Relaxed point defects in Ta3AlC (Cmcm)

Each is one defect in a periodic cell, named by the atoms that it adds and removes. Nearby atoms may have rearranged, and its site needn't be the most stable one. Unless it was free, the lattice is the bulk crystal's, which may come from another functional.

Pt in place of one Ta atom (Al12C12PtTa35), relaxed in r2SCAN:
60
Lattice="-9.4965 0 0 0 -10.9706 0 4.7483 5.4853 8.5082" pbc="T T T"
C -6.341 -10.95 0.009
C -3.148 -10.95 0.009
C -7.899 -5.454 0.008
C -4.744 -5.515 0.013
C -1.589 -5.454 0.008
Ta -6.359 -6.964 0.428
Ta -3.128 -6.964 0.427
Ta 0.004 -6.858 0.362
Ta -7.899 -1.471 0.365
Ta -1.589 -1.471 0.366
Ta -4.744 -1.407 0.352
Al -8.105 -8.373 2.129
Al -1.383 -8.374 2.129
Al -4.743 -8.315 2.129
Ta -4.744 -5.06 2.128
Ta -7.905 -4.947 2.129
Ta -1.583 -4.947 2.129
Al -6.278 -2.795 2.129
Al -3.21 -2.795 2.128
Al 0.004 -2.8 2.128
Pt 0.005 0.222 2.129
Ta -6.371 0.523 2.128
Ta -3.117 0.522 2.128
Ta -6.359 -6.964 3.829
Ta -3.129 -6.964 3.83
Ta 0.004 -6.858 3.896
Ta -1.589 -1.471 3.891
Ta 1.597 -1.471 3.891
Ta -4.744 -1.407 3.905
C -4.744 -5.515 4.244
C -1.589 -5.454 4.249
C 1.597 -5.454 4.249
C -6.341 0.021 4.248
C -3.148 0.02 4.248
C 0.004 -0.028 4.262
Ta -6.306 -4.028 4.623
Ta -3.183 -4.028 4.623
Ta -1.535 1.433 4.628
Ta 1.543 1.433 4.628
Ta -4.744 1.486 4.637
Ta 0.004 -3.975 4.654
Ta -4.744 -6.041 6.324
Ta -1.59 -5.913 6.385
Ta 1.598 -5.914 6.385
Al -1.636 -2.684 6.402
Al 1.645 -2.683 6.402
Al -4.744 -2.636 6.39
Ta 0.004 -0.556 6.441
Ta -3.151 -0.429 6.38
Ta 3.159 -0.428 6.38
Al -3.104 2.802 6.363
Al 0.004 2.85 6.376
Al 3.112 2.802 6.363
Ta -3.205 -4.052 8.138
Ta 3.213 -4.052 8.138
Ta 0.004 -3.999 8.128
Ta -4.744 1.51 8.111
Ta -1.558 1.457 8.142
Ta 1.566 1.457 8.143
C -4.744 5.457 8.503

Pt in place of one Al atom (Al11C12PtTa36), relaxed in r2SCAN:
60
Lattice="-9.4965 0 0 0 -10.9706 0 4.7483 5.4853 8.5082" pbc="T T T"
C -4.748 -5.465 0.017
C -6.328 -0.014 0
C -3.169 -0.014 0
Ta -7.938 -1.434 0.324
Ta -1.559 -1.434 0.324
Ta 0 -6.955 0.39
Ta -6.317 -6.942 0.371
Ta -3.179 -6.942 0.371
Ta -4.748 -1.49 0.414
Al -7.89 -8.291 2.127
Al -4.748 -8.308 2.127
Al -1.607 -8.291 2.127
Ta -7.912 -5.072 2.127
Ta -1.585 -5.072 2.127
Ta -4.748 -4.914 2.127
Al -6.436 -2.801 2.127
Al -3.06 -2.801 2.127
Pt 0 -2.781 2.127
Ta -6.332 0.461 2.127
Ta -3.164 0.461 2.127
Ta 0 0.514 2.127
Ta -4.748 -1.49 3.84
Ta 0 -6.955 3.865
Ta -6.317 -6.942 3.883
Ta -3.179 -6.942 3.883
Ta -1.559 -1.434 3.93
Ta 1.559 -1.434 3.93
C -4.748 -5.465 4.237
C -1.586 -5.488 4.26
C 1.586 -5.488 4.26
C -6.328 -0.014 4.254
C -3.169 -0.014 4.254
C 0 0.03 4.26
Ta 0 -4.06 4.637
Ta -6.348 -4.014 4.636
Ta -3.149 -4.014 4.636
Ta -4.748 1.437 4.615
Ta -1.597 1.471 4.633
Ta 1.597 1.471 4.633
Ta -1.587 -5.993 6.381
Ta 1.587 -5.993 6.381
Ta -4.748 -5.922 6.371
Al -4.748 -2.688 6.377
Al -1.543 -2.674 6.388
Al 1.543 -2.674 6.388
Ta -3.161 -0.508 6.382
Ta 3.161 -0.508 6.382
Ta 0 -0.437 6.391
Al -3.205 2.812 6.374
Al 0 2.798 6.386
Al 3.205 2.812 6.374
Ta -3.152 -4.014 8.129
Ta 0 -4.049 8.147
Ta 3.152 -4.014 8.129
Ta -4.748 1.425 8.125
Ta -1.6 1.471 8.126
Ta 1.6 1.471 8.126
C -4.748 -5.455 8.503
C -3.163 -0.003 8.502
C 3.163 -0.003 8.502

Pt in place of one C atom (Al12C11PtTa36), relaxed in r2SCAN:
60
Lattice="-9.4965 0 0 0 -10.9706 0 4.7483 5.4853 8.5082" pbc="T T T"
C -7.907 -5.498 0.016
C -1.581 -5.498 0.016
C -4.744 -5.405 0.127
Pt 0.004 -9.892 0.284
Ta -7.911 -1.453 0.33
Ta -1.577 -1.453 0.33
Ta -6.286 -6.916 0.376
Ta -3.202 -6.916 0.376
Ta 0.004 -6.945 0.371
Ta -4.744 -1.52 0.406
Al -7.959 -8.413 2.053
Al -4.744 -8.372 2.096
Al -1.529 -8.413 2.053
Ta -7.921 -5.045 2.136
Ta -1.567 -5.045 2.136
Al -6.422 -2.785 2.14
Al -3.066 -2.785 2.139
Al 0.004 -2.797 2.149
Ta -6.345 0.393 2.119
Ta -3.144 0.393 2.119
Ta -4.744 -4.877 2.186
Ta 0.004 0.148 2.451
Ta -6.308 -6.953 3.843
Ta -3.181 -6.953 3.843
Ta 0.004 -7.013 3.801
Ta -4.744 -1.511 3.839
Ta -1.584 -1.479 3.95
Ta 1.592 -1.479 3.951
C -4.744 -5.472 4.281
C -1.59 -5.548 4.263
C 1.598 -5.548 4.263
C -6.327 -0.039 4.27
C -3.162 -0.039 4.27
C 0.004 0.013 4.475
Ta -4.744 1.392 4.581
Ta -1.626 1.48 4.63
Ta 1.634 1.48 4.63
Ta 0.004 -4.184 4.697
Ta -6.399 -3.999 4.687
Ta -3.09 -3.999 4.687
Al -1.289 -2.469 6.298
Al 1.297 -2.469 6.298
Ta -1.58 -6.153 6.361
Ta 1.588 -6.153 6.361
Ta -4.744 -5.842 6.392
Al -4.744 -2.737 6.381
Ta -3.152 -0.565 6.4
Ta 3.161 -0.565 6.401
Al 0.004 2.715 6.384
Al -3.274 2.794 6.352
Al 3.283 2.794 6.352
Ta 0.004 -0.191 6.501
Ta -2.693 -3.901 7.737
Ta 2.701 -3.901 7.737
Ta 0.004 -4.097 8.114
Ta -4.744 1.416 8.127
Ta -1.639 1.521 8.15
Ta 1.647 1.521 8.15
C -1.54 5.403 8.481
C 1.548 5.403 8.481
